Relaxed structures from a DFT study of Sn on In's site next to Zn on Ga's site in InGaZnO4 (P2/m); Ga and Zn ordered in rows, on the In site with 6 O at a mean 2.19 Å

They can include metastable forms, forms that only their symmetry keeps from distorting, and reference structures, such as a clean host or a free molecule. Many lattices were held, and may come from another functional. Learned potentials proposed many of the starting structures, and made any amorphous part.

A supercell with the defect (23 Ga, 23 In, 96 O, 1 Sn and 25 Zn atoms, charge +1, net moment 1 μB), relaxed in HSE06:
168
Lattice="-6.6269 -7.6318 8.5523 -6.6422 7.5823 -8.6074 -3.3892 -9.5682 -8.6349" pbc="T T T"
O -9.966 -1.949 -14.935
Ga -8.347 -2.92 -14.727
O -13.349 -5.797 -12.814
O -6.701 -5.779 -12.791
O -8.35 -2.923 -12.796
O -10.003 -0.068 -12.8
O -10.007 -5.779 -12.678
O -11.655 -2.924 -12.672
O -8.288 2.835 -12.667
In -11.675 -4.841 -11.668
In -8.353 -4.831 -11.68
In -9.998 -1.972 -11.686
In -6.684 -1.959 -11.665
In -8.332 0.901 -11.685
O -11.715 -6.778 -10.704
O -6.715 -3.879 -10.669
O -8.357 -1.011 -10.686
O -8.36 -6.735 -10.561
O -9.997 -3.876 -10.576
Ga -15.014 -6.79 -8.663
Zn -11.663 -6.768 -8.717
Zn -5.049 -6.722 -8.685
Zn -13.316 -3.997 -8.664
Zn -6.69 -3.864 -8.685
Zn -8.312 -0.998 -8.708
Ga -13.369 -9.625 -8.614
Ga -6.728 -9.589 -8.604
Ga -8.37 -6.742 -8.616
Ga -9.999 -3.89 -8.639
Ga -11.556 -0.956 -8.633
Ga -5.043 -1.002 -8.589
Ga -6.681 1.849 -8.574
O -13.394 -7.749 -8.473
O -10.002 -2.01 -8.451
O -6.759 -7.711 -8.412
O -8.399 -4.861 -8.41
O -11.573 -4.837 -8.355
O -6.713 3.734 -8.4
O -9.964 -7.671 -8.317
O -4.991 -4.789 -8.292
O -6.637 -1.925 -8.287
O -8.289 0.933 -8.282
O -11.696 -1.036 -6.637
O -13.371 -9.627 -6.49
O -6.742 -9.608 -6.457
O -15.023 -6.785 -6.497
O -8.39 -6.751 -6.456
O -13.253 -3.9 -6.481
O -10.049 -3.884 -6.451
O -9.954 -9.556 -6.357
O -3.393 -3.871 -6.448
O -5.058 -1.017 -6.43
O -6.71 1.837 -6.425
O -8.347 4.695 -6.433
O -11.594 -6.699 -6.348
O -4.966 -6.676 -6.332
O -6.615 -3.818 -6.336
O -8.281 -0.969 -6.311
O -9.925 1.888 -6.296
O -4.923 4.761 -6.301
Ga -9.984 -7.675 -6.151
Ga -11.645 -4.815 -6.163
Zn -11.665 -10.542 -6.076
Ga -8.344 -10.526 -6.148
Zn -13.314 -7.686 -6.093
Zn -6.684 -7.665 -6.065
Ga -3.357 -7.645 -6.131
Zn -8.335 -4.81 -6.084
Ga -5 -4.79 -6.149
Zn -10.014 -1.948 -6.117
Ga -6.66 -1.938 -6.142
Ga -8.312 0.913 -6.132
Zn -5.041 -10.522 -6.045
Zn -3.341 -1.928 -6.045
Zn -4.989 0.92 -6.043
Zn -6.644 3.772 -6.02
O -8.346 -10.525 -4.201
O -9.987 -7.678 -4.202
O -11.664 -4.785 -4.203
O -5.005 -4.787 -4.205
O -6.673 -1.938 -4.195
O -8.325 0.9 -4.177
O -9.988 -13.392 -4.111
O -11.636 -10.526 -4.098
O -13.284 -7.667 -4.112
O -6.66 -7.652 -4.076
O -8.315 -4.785 -4.093
O -13.213 -1.921 -4.065
O -10.063 -1.88 -4.089
O -3.293 -1.906 -4.056
O -11.606 0.788 -4.091
O -4.963 0.937 -4.053
In -11.667 -12.449 -3.111
In -8.353 -12.431 -3.087
In -9.997 -9.578 -3.075
In -6.684 -9.566 -3.084
In -11.647 -6.724 -3.106
In -8.329 -6.708 -3.079
In -5.01 -6.69 -3.094
In -9.98 -3.86 -3.107
In -6.66 -3.841 -3.096
In -3.343 -3.829 -3.081
In -8.309 -0.993 -3.089
In -4.991 -0.979 -3.067
In -9.959 1.863 -3.1
In -6.636 1.873 -3.052
In -13.298 -3.877 -3.041
Sn -11.632 -1.007 -3.044
In -1.682 -0.967 -2.988
In -3.323 1.885 -3.046
O -11.689 -14.38 -2.122
O -6.709 -11.479 -2.056
O -8.345 -8.629 -2.053
O -10.017 -5.761 -2.1
O -3.358 -5.742 -2.088
O -5.017 -2.894 -2.079
O -11.625 -2.836 -2.065
O -6.676 -0.049 -2.07
O -8.355 -14.38 -2.016
O -10.006 -11.494 -1.987
O -11.655 -8.619 -1.98
O -4.999 -8.589 -1.951
O -13.293 -5.773 -1.97
O -6.66 -5.733 -1.983
O -8.338 -2.883 -1.989
O -10.055 -0.097 -1.974
O -1.682 -2.875 -1.91
O -3.322 -0.015 -1.92
Zn -8.413 -8.555 -0.054
Zn -9.989 -5.745 -0.111
Zn -3.324 -5.703 -0.11
Zn -4.991 -2.873 -0.09
Zn -6.637 -0.033 -0.079
Ga -10.019 -11.502 -0.042
Ga -6.672 -5.724 -0.045
Zn -11.627 -2.908 -0.049
Ga -8.329 -2.891 -0.028
Ga -1.687 -2.874 0.039
Zn -0.009 -0.008 0.004
O -8.423 -12.501 0.118
O -10.074 -9.622 0.137
O -6.589 -9.516 0.057
O -11.694 -6.75 0.174
O -5.043 -6.663 0.154
O -8.269 -6.624 0.249
O -6.716 -3.851 0.17
O -8.367 -1.012 0.152
O -1.722 -0.991 0.203
O -9.972 -15.276 0.253
O -9.919 -3.817 0.283
O -3.289 -3.792 0.329
O -11.574 -0.974 0.314
O -4.935 -0.946 0.315
O -8.304 -8.543 2.134
O -8.34 -2.901 2.141
O -6.692 -5.765 2.154
O -9.896 -5.713 2.259
O -4.92 -2.835 2.282
Ga -8.29 -6.694 2.447
Zn -8.314 -12.425 2.506
Zn -4.999 -6.706 2.488
Ga -9.93 -3.835 2.455
Zn -6.637 -3.825 2.533
Ga -3.312 -3.808 2.478
Zn -6.672 -9.56 2.575
O -8.276 -6.726 4.407
In -6.636 -5.733 5.505
O -6.57 -7.672 6.54
